Relaxed structures: Nb4ZnSi

Films of Nb4ZnSi with (101) faces were cut to different thicknesses. Each has the bulk's composition, and bare surfaces. Indices refer to the conventional cell of the ordered crystal (P4/mcc). The in-plane lattice was held at the bulk's, and all atoms relaxed.

The (101) surface of Nb4ZnSi (P4/mcc), 3.9 Å film, relaxed in r2SCAN:
12
Lattice="6.225 0 0 0 8.0516 0 0 0 15.7247" pbc="T T F"
Zn 6.029 0.652 6.415
Si 3.18 4.637 6.479
Nb 2.317 7.22 6.709
Nb 5.261 3.236 7.065
Nb 2.213 2.366 7.454
Nb 4.979 6.247 7.561
Nb 1.246 5.058 8.164
Nb 4.012 0.888 8.271
Nb 0.964 0.017 8.66
Nb 3.908 4.085 9.016
Si 3.045 6.669 9.246
Zn 0.196 2.601 9.31

The (101) surface of Nb4ZnSi (P4/mcc), 3.9 Å film, relaxed in PBEsol:
12
Lattice="6.1736 0 0 0 7.9977 0 0 0 15.7247" pbc="T T F"
Zn 5.99 0.649 6.407
Si 3.143 4.619 6.497
Nb 2.308 7.186 6.722
Nb 5.217 3.206 7.065
Nb 2.182 2.347 7.459
Nb 4.973 6.204 7.558
Nb 1.2 5.026 8.167
Nb 3.991 0.885 8.266
Nb 0.957 0.025 8.659
Nb 3.866 4.044 9.003
Si 3.03 6.611 9.227
Zn 0.184 2.583 9.317

The (101) surface of Nb4ZnSi (P4/mcc), 5.9 Å film, relaxed in r2SCAN:
18
Lattice="6.225 0 0 0 8.0516 0 0 0 17.687" pbc="T T F"
Zn 6.197 0.922 6.686
Nb 5.14 3.524 6.738
Si 2.993 4.952 6.745
Nb 2.193 7.497 6.745
Nb 5.191 6.353 7.322
Nb 2.32 2.457 7.384
Nb 1.012 4.935 8.516
Nb 4.093 0.798 8.558
Zn 0.061 2.44 8.844
Si 3.11 6.466 8.844
Nb 4.093 4.083 9.129
Nb 1.012 7.997 9.171
Nb 2.32 2.423 10.303
Nb 5.191 6.58 10.365
Nb 5.14 1.356 10.949
Nb 2.193 5.435 10.943
Si 2.993 7.98 10.942
Zn 6.197 3.959 11.001

The (101) surface of Nb4ZnSi (P4/mcc), 5.9 Å film, relaxed in PBEsol:
18
Lattice="6.1736 0 0 0 7.9977 0 0 0 17.687" pbc="T T F"
Zn 6.128 0.921 6.687
Nb 5.123 3.514 6.748
Si 2.965 4.917 6.75
Nb 2.183 7.461 6.758
Nb 5.164 6.308 7.349
Nb 2.289 2.43 7.39
Nb 0.996 4.884 8.525
Nb 4.058 0.797 8.555
Zn 0.048 2.424 8.844
Si 3.082 6.423 8.844
Nb 4.058 4.051 9.132
Nb 0.996 7.961 9.162
Nb 2.289 2.418 10.297
Nb 5.164 6.537 10.338
Nb 5.123 1.334 10.939
Nb 2.183 5.384 10.929
Si 2.965 7.928 10.937
Zn 6.128 3.927 11

The (101) surface of Nb4ZnSi (P4/mcc), 7.8 Å film, relaxed in r2SCAN:
24
Lattice="6.225 0 0 0 8.0516 0 0 0 19.6494" pbc="T T F"
Zn 6.184 0.933 6.67
Nb 5.214 3.574 6.729
Nb 2.19 7.492 6.745
Si 3.016 4.931 6.757
Nb 2.265 2.433 7.334
Nb 5.174 6.387 7.311
Nb 0.97 4.911 8.42
Nb 4.092 0.83 8.501
Zn 0.027 2.408 8.852
Si 3.12 6.426 8.869
Nb 4.081 4.032 9.14
Nb 1.05 8.001 9.153
Nb 2.144 2.476 10.509
Nb 5.175 6.558 10.497
Si 3.105 0.081 10.78
Zn 6.198 4.1 10.798
Nb 2.133 5.677 11.149
Nb 5.255 1.596 11.229
Nb 1.051 0.12 12.338
Nb 3.96 4.074 12.315
Si 3.209 1.577 12.892
Nb 1.011 2.933 12.92
Nb 4.035 7.067 12.904
Zn 0.041 5.575 12.98

The (101) surface of Nb4ZnSi (P4/mcc), 7.8 Å film, relaxed in PBEsol:
24
Lattice="6.1736 0 0 0 7.9977 0 0 0 19.6494" pbc="T T F"
Zn 6.13 0.929 6.682
Nb 5.202 3.561 6.749
Si 2.996 4.88 6.759
Nb 2.163 7.42 6.771
Nb 5.144 6.337 7.331
Nb 2.259 2.402 7.365
Nb 0.965 4.869 8.427
Nb 4.061 0.821 8.505
Zn 0.026 2.387 8.859
Si 3.096 6.378 8.877
Nb 4.048 3.999 9.15
Nb 1.031 7.947 9.165
Nb 2.126 2.465 10.499
Nb 5.142 6.515 10.485
Si 3.077 0.086 10.773
Zn 6.147 4.077 10.79
Nb 2.113 5.643 11.144
Nb 5.208 1.594 11.223
Nb 1.03 0.127 12.319
Nb 3.914 4.061 12.284
Si 3.178 1.584 12.89
Nb 0.972 2.903 12.901
Nb 4.011 7.042 12.879
Zn 0.044 5.535 12.968
